Relaxed structures from a DFT study of an adlayer of atomic Br on Si-terminated HfSi(210) (axes b < c < a)

They can include metastable forms and reference structures, such as a clean host or a free molecule. Learned potentials proposed many of the starting structures, and made any amorphous part.

A slab (Br6Hf24Si24), relaxed in rev-vdW-DF2 with the first 20 atoms held:
54
Lattice="11.48 0 0 -4.7718 9.3161 0 0 0 22.5" pbc="T T F"
Si 0.788 1.233 6
Si 4.815 4.577 6
Si -1.598 5.891 6
Si 2.429 9.235 6
Hf 9.566 1.217 6.156
Hf 3.223 2.393 6.156
Hf 7.18 5.875 6.156
Hf 0.837 7.051 6.156
Hf 6.514 2.595 6.669
Hf 0.172 3.771 6.669
Hf 4.129 7.253 6.669
Hf -2.214 8.428 6.669
Si 4.923 0.411 6.825
Si 8.95 3.754 6.825
Si 2.537 5.069 6.825
Si 6.564 8.412 6.825
Si 2.329 3.303 8.543
Si 7.395 4.618 8.543
Si -0.057 7.961 8.543
Si 5.009 9.276 8.543
Hf 0.735 1.13 8.74
Hf 4.703 4.636 8.691
Hf -1.652 5.791 8.749
Hf 2.308 9.285 8.754
Hf 4.037 1.368 9.188
Hf 9.192 2.451 9.207
Hf 1.646 6.012 9.182
Hf 6.825 7.147 9.211
Si 6.482 2.513 9.416
Si 0.057 3.797 9.402
Si 4.1 7.177 9.387
Si -2.3 8.463 9.409
Si 4.902 3.381 11.124
Hf 2.249 3.451 11.157
Si 2.635 7.974 11.177
Hf 5.053 9.181 11.184
Si -0.055 2.117 11.269
Hf 7.362 4.56 11.305
Si -2.506 6.783 11.292
Hf -0.098 8.095 11.267
Hf 1.593 0.117 11.906
Hf 6.743 1.283 11.875
Si 3.919 1.419 11.914
Si 9.17 2.667 11.878
Hf -0.764 4.828 11.891
Hf 4.351 5.927 11.914
Si 1.629 5.955 11.937
Si 6.703 7.191 11.968
Br 9.007 0.857 13.63
Br 6.645 3.44 13.753
Br 0.829 8.949 13.8
Br 1.472 0.224 14.41
Br -0.897 4.91 14.398
Br 4.165 6.166 14.415

A slab (Br7Hf24Si24), relaxed in rev-vdW-DF2 with the first 20 atoms held:
55
Lattice="11.48 0 0 -4.7718 9.3161 0 0 0 22.5" pbc="T T F"
Si 0.788 1.233 6
Si 4.815 4.577 6
Si -1.598 5.891 6
Si 2.429 9.235 6
Hf 9.566 1.217 6.156
Hf 3.223 2.393 6.156
Hf 7.18 5.875 6.156
Hf 0.837 7.051 6.156
Hf 6.514 2.595 6.669
Hf 0.172 3.771 6.669
Hf 4.129 7.253 6.669
Hf -2.214 8.428 6.669
Si 4.923 0.411 6.825
Si 8.95 3.754 6.825
Si 2.537 5.069 6.825
Si 6.564 8.412 6.825
Si 2.329 3.303 8.543
Si 7.395 4.618 8.543
Si -0.057 7.961 8.543
Si 5.009 9.276 8.543
Hf 0.764 1.112 8.705
Hf -1.632 5.761 8.735
Hf 2.309 9.274 8.69
Hf 4.697 4.618 8.757
Hf 4.041 1.347 9.187
Hf 9.218 2.49 9.183
Hf 1.626 6.029 9.176
Hf 6.806 7.135 9.191
Si 6.488 2.505 9.379
Si 0.09 3.806 9.432
Si 4.083 7.156 9.395
Si -2.309 8.454 9.373
Si -0.124 2.008 11.136
Si -2.484 6.779 11.132
Si 2.565 8.053 11.129
Si 5.046 3.279 11.18
Hf -0.145 8.075 11.175
Hf 7.463 4.518 11.268
Hf 5.046 9.143 11.268
Hf 2.282 3.376 11.505
Hf 4.41 5.904 11.802
Hf 1.615 0.057 11.91
Hf 6.738 1.232 11.885
Si 9.149 2.365 11.888
Hf -0.778 4.74 11.886
Si 1.706 5.971 11.856
Si 6.818 7.121 11.936
Si 4.007 1.238 11.959
Br 0.144 6.878 13.654
Br 4.566 7.917 13.727
Br 0.661 3.354 13.798
Br 8.683 4.717 13.803
Br 3.943 4.312 13.888
Br 6.661 1.222 14.395
Br -3.086 9.104 14.413

A slab (Br7Hf24Si24), relaxed in rev-vdW-DF2 with the first 20 atoms held:
55
Lattice="11.48 0 0 -4.7718 9.3161 0 0 0 22.5" pbc="T T F"
Si 0.788 1.233 6
Si 4.815 4.577 6
Si -1.598 5.891 6
Si 2.429 9.235 6
Hf 9.566 1.217 6.156
Hf 3.223 2.393 6.156
Hf 7.18 5.875 6.156
Hf 0.837 7.051 6.156
Hf 6.514 2.595 6.669
Hf 0.172 3.771 6.669
Hf 4.129 7.253 6.669
Hf -2.214 8.428 6.669
Si 4.923 0.411 6.825
Si 8.95 3.754 6.825
Si 2.537 5.069 6.825
Si 6.564 8.412 6.825
Si 2.329 3.303 8.543
Si 7.395 4.618 8.543
Si -0.057 7.961 8.543
Si 5.009 9.276 8.543
Hf 0.745 1.121 8.69
Hf 4.698 4.638 8.702
Hf 2.301 9.29 8.733
Hf -1.642 5.778 8.762
Hf 4.054 1.369 9.182
Hf 9.196 2.452 9.181
Hf 1.642 6.014 9.188
Hf 6.806 7.148 9.189
Si 6.493 2.515 9.428
Si 0.062 3.796 9.395
Si 4.091 7.169 9.374
Si -2.309 8.466 9.377
Si -0.084 2.039 11.132
Si 4.91 3.383 11.128
Si 2.633 8.002 11.133
Si -2.516 6.842 11.181
Hf 5.042 9.153 11.177
Hf 2.236 3.421 11.266
Hf -0.103 8.083 11.267
Hf 7.425 4.553 11.511
Hf -0.759 4.798 11.806
Hf 1.584 0.093 11.891
Hf 6.747 1.272 11.881
Si 3.906 1.399 11.891
Si 9.199 2.573 11.855
Hf 4.345 5.94 11.902
Si 1.634 6.046 11.938
Si 6.694 7.204 11.958
Br 9.019 0.774 13.652
Br 0.968 3.748 13.73
Br 6.462 3.249 13.798
Br 0.783 8.961 13.796
Br -2.324 5.351 13.895
Br 1.533 0.045 14.4
Br 4.167 6.158 14.406

A slab (Br7Hf24Si24), relaxed in rev-vdW-DF2 with the first 20 atoms held:
55
Lattice="11.48 0 0 -4.7718 9.3161 0 0 0 22.5" pbc="T T F"
Si 0.788 1.233 6
Si 4.815 4.577 6
Si -1.598 5.891 6
Si 2.429 9.235 6
Hf 9.566 1.217 6.156
Hf 3.223 2.393 6.156
Hf 7.18 5.875 6.156
Hf 0.837 7.051 6.156
Hf 6.514 2.595 6.669
Hf 0.172 3.771 6.669
Hf 4.129 7.253 6.669
Hf -2.214 8.428 6.669
Si 4.923 0.411 6.825
Si 8.95 3.754 6.825
Si 2.537 5.069 6.825
Si 6.564 8.412 6.825
Si 2.329 3.303 8.543
Si 7.395 4.618 8.543
Si -0.057 7.961 8.543
Si 5.009 9.276 8.543
Hf 0.765 1.111 8.705
Hf -1.632 5.761 8.734
Hf 2.309 9.274 8.689
Hf 4.697 4.618 8.757
Hf 4.041 1.348 9.187
Hf 9.218 2.49 9.183
Hf 1.625 6.029 9.177
Hf 6.807 7.135 9.191
Si 6.488 2.505 9.378
Si 0.091 3.805 9.431
Si 4.083 7.156 9.394
Si -2.308 8.454 9.373
Si -0.122 2.008 11.136
Si -2.482 6.778 11.132
Si 2.566 8.054 11.128
Si 5.046 3.278 11.177
Hf -0.144 8.073 11.175
Hf 7.464 4.518 11.267
Hf 5.046 9.143 11.27
Hf 2.283 3.378 11.505
Hf 4.411 5.904 11.8
Hf 1.616 0.056 11.909
Hf 6.739 1.232 11.882
Si 9.15 2.366 11.888
Hf -0.777 4.739 11.885
Si 1.705 5.973 11.857
Si 6.82 7.119 11.935
Si 4.008 1.237 11.96
Br 0.146 6.879 13.656
Br 4.563 7.912 13.728
Br 0.658 3.355 13.799
Br 8.685 4.717 13.802
Br 3.937 4.305 13.88
Br 6.662 1.22 14.393
Br -3.087 9.105 14.412

A slab (Br7Hf24Si24), relaxed in rev-vdW-DF2 with the first 20 atoms held:
55
Lattice="11.48 0 0 -4.7718 9.3161 0 0 0 22.5" pbc="T T F"
Si 0.788 1.233 6
Si 4.815 4.577 6
Si -1.598 5.891 6
Si 2.429 9.235 6
Hf 9.566 1.217 6.156
Hf 3.223 2.393 6.156
Hf 7.18 5.875 6.156
Hf 0.837 7.051 6.156
Hf 6.514 2.595 6.669
Hf 0.172 3.771 6.669
Hf 4.129 7.253 6.669
Hf -2.214 8.428 6.669
Si 4.923 0.411 6.825
Si 8.95 3.754 6.825
Si 2.537 5.069 6.825
Si 6.564 8.412 6.825
Si 2.329 3.303 8.543
Si 7.395 4.618 8.543
Si -0.057 7.961 8.543
Si 5.009 9.276 8.543
Hf 0.756 1.108 8.691
Hf 4.686 4.644 8.708
Hf -1.636 5.761 8.745
Hf 2.297 9.302 8.693
Hf 4.045 1.353 9.164
Hf 9.208 2.496 9.201
Hf 1.641 6.018 9.157
Hf 6.795 7.149 9.201
Si 6.483 2.516 9.389
Si 0.088 3.794 9.405
Si 4.08 7.163 9.357
Si -2.317 8.458 9.368
Si 2.572 8.011 11.049
Si -0.098 2.018 11.099
Si 4.959 3.342 11.067
Si -2.488 6.8 11.132
Hf -0.139 8.098 11.249
Hf 5.016 9.161 11.264
Hf 2.249 3.449 11.497
Hf 7.467 4.516 11.552
Hf 6.708 1.259 11.78
Hf -0.78 4.716 11.825
Hf 4.329 5.94 11.779
Hf 1.597 0.06 11.891
Si 3.914 1.371 11.875
Si 9.216 2.358 11.94
Si 1.562 6.09 11.889
Si 6.784 7.122 11.956
Br 4.568 7.967 13.712
Br 6.821 2.991 13.819
Br 0.613 3.478 13.783
Br 0.876 8.925 13.758
Br 3.747 4.432 13.872
Br -2.335 5.371 13.883
Br -3.131 9.205 14.395

A slab (Br8Hf24Si24), relaxed in rev-vdW-DF2 with the first 20 atoms held:
56
Lattice="11.48 0 0 -4.7718 9.3161 0 0 0 22.5" pbc="T T F"
Si 0.788 1.233 6
Si 4.815 4.577 6
Si -1.598 5.891 6
Si 2.429 9.235 6
Hf 9.566 1.217 6.156
Hf 3.223 2.393 6.156
Hf 7.18 5.875 6.156
Hf 0.837 7.051 6.156
Hf 6.514 2.595 6.669
Hf 0.172 3.771 6.669
Hf 4.129 7.253 6.669
Hf -2.214 8.428 6.669
Si 4.923 0.411 6.825
Si 8.95 3.754 6.825
Si 2.537 5.069 6.825
Si 6.564 8.412 6.825
Si 2.329 3.303 8.543
Si 7.395 4.618 8.543
Si -0.057 7.961 8.543
Si 5.009 9.276 8.543
Hf 4.71 4.592 8.727
Hf -1.646 5.8 8.725
Hf 2.321 9.273 8.739
Hf 0.736 1.131 8.757
Hf 4.014 1.374 9.195
Hf 9.199 2.468 9.202
Hf 1.64 6.021 9.16
Hf 6.81 7.118 9.23
Si 0.075 3.807 9.379
Si 4.111 7.142 9.392
Si -2.314 8.474 9.433
Si 6.503 2.49 9.475
Si 2.636 7.936 11.136
Hf 2.272 3.415 11.16
Si 5.026 3.371 11.233
Hf 7.434 4.578 11.177
Si -2.445 6.786 11.245
Si -0.134 2.129 11.256
Hf -0.093 8.046 11.288
Hf 4.995 9.217 11.263
Si 4.115 1.267 11.872
Si 9.074 2.658 11.884
Hf -0.772 4.793 11.864
Si 1.646 5.883 11.892
Hf 4.367 5.902 11.938
Si 6.706 7.338 11.916
Hf 1.638 0.144 11.995
Hf 6.788 1.217 12.268
Br 2.516 2.389 13.628
Br 6.762 5.562 13.61
Br 9.014 0.285 13.822
Br 0.808 8.412 13.814
Br -0.815 4.888 14.372
Br 3.497 5.927 14.368
Br -3.157 8.608 14.422
Br 6.265 2.406 14.504

A slab (Br8Hf24Si24), relaxed in rev-vdW-DF2 with the first 20 atoms held:
56
Lattice="11.48 0 0 -4.7718 9.3161 0 0 0 22.5" pbc="T T F"
Si 0.788 1.233 6
Si 4.815 4.577 6
Si -1.598 5.891 6
Si 2.429 9.235 6
Hf 9.566 1.217 6.156
Hf 3.223 2.393 6.156
Hf 7.18 5.875 6.156
Hf 0.837 7.051 6.156
Hf 6.514 2.595 6.669
Hf 0.172 3.771 6.669
Hf 4.129 7.253 6.669
Hf -2.214 8.428 6.669
Si 4.923 0.411 6.825
Si 8.95 3.754 6.825
Si 2.537 5.069 6.825
Si 6.564 8.412 6.825
Si 2.329 3.303 8.543
Si 7.395 4.618 8.543
Si -0.057 7.961 8.543
Si 5.009 9.276 8.543
Hf 4.697 4.61 8.728
Hf -1.628 5.781 8.683
Hf 2.317 9.295 8.737
Hf 0.744 1.118 8.763
Hf 4.002 1.376 9.198
Hf 9.194 2.482 9.191
Hf 1.658 6.019 9.162
Hf 6.806 7.109 9.193
Si 6.48 2.508 9.439
Si 0.079 3.807 9.368
Si 4.111 7.156 9.423
Si -2.326 8.466 9.403
Si -2.472 6.713 11.094
Si 2.542 7.97 11.12
Si -0.126 2.169 11.17
Hf 2.274 3.432 11.156
Si 5.028 3.43 11.217
Hf 7.46 4.528 11.173
Hf -0.131 8.012 11.284
Hf 5.03 9.226 11.459
Hf 1.66 0.14 11.869
Si 4.21 1.281 11.867
Si 9.134 2.612 11.929
Hf -0.754 4.773 11.876
Si 1.609 5.963 11.935
Si 6.764 7.246 11.875
Hf 6.847 1.28 12.033
Hf 4.345 5.92 11.997
Br 2.692 2.188 13.571
Br 6.981 5.606 13.659
Br -1.416 8.118 13.74
Br 3.426 8.872 13.714
Br -0.11 0.329 13.894
Br 6.29 2.193 14.399
Br -0.614 4.495 14.383
Br 3.641 5.421 14.421

A slab (Br8Hf24Si24), relaxed in rev-vdW-DF2 with the first 20 atoms held:
56
Lattice="11.48 0 0 -4.7718 9.3161 0 0 0 22.5" pbc="T T F"
Si 0.788 1.233 6
Si 4.815 4.577 6
Si -1.598 5.891 6
Si 2.429 9.235 6
Hf 9.566 1.217 6.156
Hf 3.223 2.393 6.156
Hf 7.18 5.875 6.156
Hf 0.837 7.051 6.156
Hf 6.514 2.595 6.669
Hf 0.172 3.771 6.669
Hf 4.129 7.253 6.669
Hf -2.214 8.428 6.669
Si 4.923 0.411 6.825
Si 8.95 3.754 6.825
Si 2.537 5.069 6.825
Si 6.564 8.412 6.825
Si 2.329 3.303 8.543
Si 7.395 4.618 8.543
Si -0.057 7.961 8.543
Si 5.009 9.276 8.543
Hf 0.744 1.128 8.734
Hf 4.708 4.601 8.73
Hf -1.65 5.801 8.739
Hf 2.311 9.282 8.731
Hf 4.053 1.364 9.191
Hf 9.177 2.468 9.17
Hf 1.645 6.021 9.153
Hf 6.812 7.122 9.217
Si 0.057 3.827 9.412
Si 4.105 7.147 9.379
Si -2.314 8.471 9.437
Si 6.496 2.507 9.458
Si -0.217 2.082 11.111
Si 2.614 7.957 11.111
Hf 2.256 3.367 11.245
Si 4.984 3.354 11.231
Hf 7.409 4.587 11.181
Si -2.452 6.789 11.261
Hf -0.104 8.071 11.281
Hf 4.966 9.211 11.258
Si 3.988 1.344 11.903
Si 9.068 2.663 11.875
Si 1.629 5.946 11.873
Hf 4.359 5.904 11.891
Si 6.708 7.364 11.906
Hf 1.599 0.194 11.974
Hf -0.764 4.773 11.965
Hf 6.737 1.234 12.163
Br 1.136 2.88 13.636
Br 6.697 5.627 13.615
Br 9 0.3 13.796
Br 0.797 8.514 13.775
Br 3.369 5.835 14.285
Br 6.267 2.458 14.417
Br -1.199 5.44 14.369
Br -2.949 8.871 14.415

A slab (Br8Hf24Si24), relaxed in rev-vdW-DF2 with the first 20 atoms held:
56
Lattice="11.48 0 0 -4.7718 9.3161 0 0 0 22.5" pbc="T T F"
Si 0.788 1.233 6
Si 4.815 4.577 6
Si -1.598 5.891 6
Si 2.429 9.235 6
Hf 9.566 1.217 6.156
Hf 3.223 2.393 6.156
Hf 7.18 5.875 6.156
Hf 0.837 7.051 6.156
Hf 6.514 2.595 6.669
Hf 0.172 3.771 6.669
Hf 4.129 7.253 6.669
Hf -2.214 8.428 6.669
Si 4.923 0.411 6.825
Si 8.95 3.754 6.825
Si 2.537 5.069 6.825
Si 6.564 8.412 6.825
Si 2.329 3.303 8.543
Si 7.395 4.618 8.543
Si -0.057 7.961 8.543
Si 5.009 9.276 8.543
Hf 0.745 1.12 8.749
Hf 4.698 4.605 8.735
Hf -1.632 5.769 8.699
Hf 2.312 9.29 8.719
Hf 4.008 1.372 9.197
Hf 9.206 2.492 9.19
Hf 1.653 6.01 9.158
Hf 6.814 7.133 9.158
Si 6.486 2.499 9.438
Si 0.079 3.815 9.416
Si 4.114 7.149 9.416
Si -2.322 8.475 9.38
Si -2.53 6.747 11.055
Si 2.508 7.94 11.05
Si -0.09 2.151 11.182
Hf 2.303 3.418 11.166
Si 5.046 3.406 11.24
Hf 7.456 4.502 11.261
Hf -0.143 7.967 11.274
Hf 5.076 9.173 11.425
Hf 1.661 0.085 11.876
Si 4.219 1.238 11.86
Si 9.167 2.459 11.91
Si 6.774 7.111 11.866
Hf 6.86 1.185 11.982
Hf -0.835 4.741 12.02
Si 1.614 5.92 11.958
Hf 4.343 5.942 11.965
Br 2.793 2.154 13.579
Br 3.593 8.413 13.604
Br -1.332 8.064 13.742
Br 8.388 4.918 13.761
Br -0.089 0.342 13.876
Br 6.461 1.796 14.42
Br 0.209 4.375 14.369
Br 4.687 5.18 14.364

A slab (Br9Hf24Si24), relaxed in rev-vdW-DF2 with the first 20 atoms held:
57
Lattice="11.48 0 0 -4.7718 9.3161 0 0 0 22.5" pbc="T T F"
Si 0.788 1.233 6
Si 4.815 4.577 6
Si -1.598 5.891 6
Si 2.429 9.235 6
Hf 9.566 1.217 6.156
Hf 3.223 2.393 6.156
Hf 7.18 5.875 6.156
Hf 0.837 7.051 6.156
Hf 6.514 2.595 6.669
Hf 0.172 3.771 6.669
Hf 4.129 7.253 6.669
Hf -2.214 8.428 6.669
Si 4.923 0.411 6.825
Si 8.95 3.754 6.825
Si 2.537 5.069 6.825
Si 6.564 8.412 6.825
Si 2.329 3.303 8.543
Si 7.395 4.618 8.543
Si -0.057 7.961 8.543
Si 5.009 9.276 8.543
Hf 0.731 1.141 8.738
Hf 4.697 4.611 8.725
Hf -1.634 5.781 8.71
Hf 2.312 9.274 8.737
Hf 4.035 1.371 9.175
Hf 9.195 2.461 9.23
Hf 1.657 6.016 9.18
Hf 6.791 7.122 9.19
Si 6.494 2.494 9.413
Si 0.071 3.814 9.43
Si 4.104 7.151 9.419
Si -2.328 8.491 9.403
Si 5.038 3.354 11.149
Si -2.557 6.759 11.054
Hf 2.285 3.43 11.239
Hf 7.413 4.566 11.176
Si 2.652 7.99 11.153
Hf 5.036 9.25 11.18
Si -0.059 2.149 11.254
Hf -0.127 8.081 11.422
Hf 1.645 0.123 11.945
Si 4.002 1.348 11.876
Si 9.118 2.707 11.934
Si 1.615 5.979 11.878
Si 6.687 7.346 11.921
Hf -0.783 4.867 11.977
Hf 6.736 1.313 12.064
Hf 4.313 5.932 12.102
Br 9.211 0.882 13.627
Br 6.81 5.523 13.615
Br -1.623 7.264 13.607
Br 3.217 3.842 13.729
Br 1.207 8.664 13.749
Br 1.25 0.769 14.365
Br 6.356 2.493 14.412
Br -0.473 4.17 14.409
Br 3.998 7.022 14.47

A slab (Br9Hf24Si24), relaxed in rev-vdW-DF2 with the first 20 atoms held:
57
Lattice="11.48 0 0 -4.7718 9.3161 0 0 0 22.5" pbc="T T F"
Si 0.788 1.233 6
Si 4.815 4.577 6
Si -1.598 5.891 6
Si 2.429 9.235 6
Hf 9.566 1.217 6.156
Hf 3.223 2.393 6.156
Hf 7.18 5.875 6.156
Hf 0.837 7.051 6.156
Hf 6.514 2.595 6.669
Hf 0.172 3.771 6.669
Hf 4.129 7.253 6.669
Hf -2.214 8.428 6.669
Si 4.923 0.411 6.825
Si 8.95 3.754 6.825
Si 2.537 5.069 6.825
Si 6.564 8.412 6.825
Si 2.329 3.303 8.543
Si 7.395 4.618 8.543
Si -0.057 7.961 8.543
Si 5.009 9.276 8.543
Hf 4.703 4.597 8.734
Hf -1.643 5.793 8.711
Hf 2.326 9.28 8.721
Hf 0.746 1.122 8.767
Hf 4.012 1.368 9.221
Hf 9.195 2.475 9.172
Hf 1.633 6.023 9.187
Hf 6.817 7.11 9.221
Si 6.491 2.498 9.429
Si 0.072 3.818 9.384
Si 4.116 7.133 9.427
Si -2.312 8.47 9.435
Hf 7.459 4.548 11.147
Si 2.61 7.978 11.11
Si -0.124 2.183 11.164
Hf 2.292 3.353 11.173
Si 5.029 3.362 11.225
Si -2.427 6.757 11.198
Hf -0.079 8.027 11.168
Hf 5.032 9.228 11.457
Si 4.174 1.178 11.917
Si 9.105 2.63 11.899
Hf -0.744 4.783 11.937
Si 1.777 5.834 11.903
Si 6.774 7.266 11.905
Hf 1.653 0.109 12.045
Hf 6.838 1.263 12.016
Hf 4.435 5.886 12.026
Br 2.655 2.281 13.633
Br 6.895 5.497 13.615
Br 0.418 6.903 13.596
Br 3.385 8.85 13.705
Br 11.122 0.675 13.783
Br -2.396 8.255 14.346
Br 6.278 2.176 14.388
Br -1.154 4.063 14.384
Br 3.692 5.449 14.471

A slab (Br9Hf24Si24), relaxed in rev-vdW-DF2 with the first 20 atoms held:
57
Lattice="11.48 0 0 -4.7718 9.3161 0 0 0 22.5" pbc="T T F"
Si 0.788 1.233 6
Si 4.815 4.577 6
Si -1.598 5.891 6
Si 2.429 9.235 6
Hf 9.566 1.217 6.156
Hf 3.223 2.393 6.156
Hf 7.18 5.875 6.156
Hf 0.837 7.051 6.156
Hf 6.514 2.595 6.669
Hf 0.172 3.771 6.669
Hf 4.129 7.253 6.669
Hf -2.214 8.428 6.669
Si 4.923 0.411 6.825
Si 8.95 3.754 6.825
Si 2.537 5.069 6.825
Si 6.564 8.412 6.825
Si 2.329 3.303 8.543
Si 7.395 4.618 8.543
Si -0.057 7.961 8.543
Si 5.009 9.276 8.543
Hf 0.742 1.122 8.729
Hf 4.703 4.62 8.707
Hf -1.641 5.779 8.742
Hf 2.317 9.252 8.734
Hf 4.011 1.353 9.191
Hf 9.21 2.475 9.18
Hf 1.633 6.025 9.229
Hf 6.819 7.145 9.18
Si 6.498 2.471 9.405
Si 0.074 3.82 9.414
Si 4.106 7.153 9.434
Si -2.313 8.475 9.42
Si 4.956 3.295 11.048
Si -0.072 2.133 11.155
Hf 2.295 3.357 11.173
Si -2.476 6.803 11.158
Hf -0.069 8.008 11.175
Hf 5.084 9.178 11.245
Si 2.675 8.017 11.25
Hf 7.451 4.5 11.423
Si 4.127 1.144 11.927
Hf 6.804 1.264 11.939
Si 9.174 2.471 11.883
Si 1.785 5.83 11.938
Si 6.762 7.144 11.878
Hf 4.463 5.837 11.974
Hf 1.597 0.037 12.113
Hf -0.741 4.705 12.065
Br 2.727 2.306 13.614
Br 5.915 3.764 13.604
Br 0.363 6.967 13.622
Br 10.74 0.358 13.738
Br 8.707 5.239 13.754
Br 7.098 0.567 14.359
Br 0.001 3.707 14.413
Br 4.084 6.5 14.407
Br -2.464 8.463 14.478

A slab (Br9Hf24Si24), relaxed in rev-vdW-DF2 with the first 20 atoms held:
57
Lattice="11.48 0 0 -4.7718 9.3161 0 0 0 22.5" pbc="T T F"
Si 0.788 1.233 6
Si 4.815 4.577 6
Si -1.598 5.891 6
Si 2.429 9.235 6
Hf 9.566 1.217 6.156
Hf 3.223 2.393 6.156
Hf 7.18 5.875 6.156
Hf 0.837 7.051 6.156
Hf 6.514 2.595 6.669
Hf 0.172 3.771 6.669
Hf 4.129 7.253 6.669
Hf -2.214 8.428 6.669
Si 4.923 0.411 6.825
Si 8.95 3.754 6.825
Si 2.537 5.069 6.825
Si 6.564 8.412 6.825
Si 2.329 3.303 8.543
Si 7.395 4.618 8.543
Si -0.057 7.961 8.543
Si 5.009 9.276 8.543
Hf 0.739 1.134 8.733
Hf 4.706 4.59 8.725
Hf -1.635 5.792 8.718
Hf 2.315 9.273 8.753
Hf 4.018 1.367 9.216
Hf 9.201 2.473 9.226
Hf 1.639 6.009 9.172
Hf 6.795 7.117 9.174
Si 0.071 3.81 9.373
Si 4.102 7.135 9.384
Si -2.328 8.492 9.413
Si 6.503 2.488 9.478
Hf 7.415 4.584 11.146
Si -2.534 6.789 11.113
Si 2.605 7.908 11.128
Si -0.119 2.106 11.184
Hf 2.269 3.394 11.155
Si 5.023 3.37 11.229
Hf 4.97 9.229 11.241
Hf -0.122 7.988 11.494
Hf -0.778 4.814 11.808
Si 4.106 1.245 11.907
Si 1.671 5.845 11.92
Hf 4.388 5.9 11.911
Si 6.71 7.354 11.876
Hf 1.611 0.171 11.998
Si 9.067 2.685 12.014
Hf 6.812 1.236 12.215
Br 2.631 2.43 13.63
Br 6.751 5.617 13.58
Br -1.252 6.571 13.748
Br 9.036 0.106 13.771
Br 1.067 8.645 13.876
Br -1.176 3.284 14.089
Br 3.473 5.873 14.349
Br 6.442 2.52 14.48
Br -3.73 8.981 14.456

A slab (Br10Hf24Si24), relaxed in rev-vdW-DF2 with the first 20 atoms held:
58
Lattice="11.48 0 0 -4.7718 9.3161 0 0 0 22.5" pbc="T T F"
Si 0.788 1.233 6
Si 4.815 4.577 6
Si -1.598 5.891 6
Si 2.429 9.235 6
Hf 9.566 1.217 6.156
Hf 3.223 2.393 6.156
Hf 7.18 5.875 6.156
Hf 0.837 7.051 6.156
Hf 6.514 2.595 6.669
Hf 0.172 3.771 6.669
Hf 4.129 7.253 6.669
Hf -2.214 8.428 6.669
Si 4.923 0.411 6.825
Si 8.95 3.754 6.825
Si 2.537 5.069 6.825
Si 6.564 8.412 6.825
Si 2.329 3.303 8.543
Si 7.395 4.618 8.543
Si -0.057 7.961 8.543
Si 5.009 9.276 8.543
Hf 4.703 4.597 8.745
Hf -1.652 5.797 8.732
Hf 2.325 9.286 8.703
Hf 0.752 1.129 8.754
Hf 4.035 1.369 9.229
Hf 9.186 2.476 9.199
Hf 1.616 6.013 9.176
Hf 6.809 7.107 9.202
Si 6.49 2.494 9.427
Si 0.064 3.814 9.39
Si 4.109 7.128 9.42
Si -2.314 8.484 9.444
Si -0.137 2.178 11.13
Hf -0.09 8.02 11.121
Si 2.576 7.982 11.052
Hf 2.28 3.337 11.22
Hf 7.43 4.577 11.151
Si -2.439 6.773 11.217
Si 5.011 3.363 11.261
Hf 5.021 9.219 11.387
Hf 6.84 1.222 11.941
Hf -0.735 4.799 11.95
Si 1.771 5.839 11.879
Si 6.768 7.299 11.874
Si 4.089 1.158 11.954
Si 9.127 2.662 11.994
Hf 1.613 0.162 12.114
Hf 4.408 5.92 12.052
Br 0.399 7.014 13.532
Br 6.868 5.639 13.625
Br 3.383 8.617 13.599
Br 2.14 2.487 13.714
Br 10.974 0.622 13.768
Br 5.138 1.145 14.122
Br 7.974 2.49 14.13
Br -0.759 4.209 14.45
Br -2.474 8.318 14.404
Br 3.711 5.332 14.496

A slab (Br10Hf24Si24), relaxed in rev-vdW-DF2 with the first 20 atoms held:
58
Lattice="11.48 0 0 -4.7718 9.3161 0 0 0 22.5" pbc="T T F"
Si 0.788 1.233 6
Si 4.815 4.577 6
Si -1.598 5.891 6
Si 2.429 9.235 6
Hf 9.566 1.217 6.156
Hf 3.223 2.393 6.156
Hf 7.18 5.875 6.156
Hf 0.837 7.051 6.156
Hf 6.514 2.595 6.669
Hf 0.172 3.771 6.669
Hf 4.129 7.253 6.669
Hf -2.214 8.428 6.669
Si 4.923 0.411 6.825
Si 8.95 3.754 6.825
Si 2.537 5.069 6.825
Si 6.564 8.412 6.825
Si 2.329 3.303 8.543
Si 7.395 4.618 8.543
Si -0.057 7.961 8.543
Si 5.009 9.276 8.543
Hf 0.731 1.134 8.744
Hf 4.703 4.614 8.72
Hf -1.625 5.782 8.718
Hf 2.312 9.285 8.739
Hf 4.026 1.367 9.221
Hf 9.201 2.455 9.228
Hf 1.649 6.019 9.161
Hf 6.801 7.112 9.175
Si 6.487 2.501 9.416
Si 0.084 3.804 9.432
Si 4.109 7.159 9.405
Si -2.336 8.511 9.441
Si -2.532 6.764 11.064
Si 2.671 8.014 11.136
Si 5.046 3.389 11.167
Hf 2.312 3.458 11.193
Hf 7.432 4.573 11.152
Hf 5.052 9.265 11.171
Si 0.004 2.121 11.293
Hf -0.091 8.055 11.34
Si 1.64 5.992 11.848
Si 9.163 2.751 11.914
Si 6.727 7.337 11.891
Hf 6.8 1.333 12.001
Si 4.068 1.363 12
Hf -0.738 4.873 11.976
Hf 1.68 0.102 12.148
Hf 4.354 6.005 12.065
Br 9.112 0.978 13.567
Br 6.821 5.536 13.575
Br -1.487 7.085 13.6
Br 3.236 4.167 13.693
Br 1.262 8.682 13.672
Br 3.188 1.108 14.202
Br 6.38 2.553 14.387
Br -0.337 4.033 14.381
Br 4.088 7.194 14.423
Br -4.34 8.998 14.458
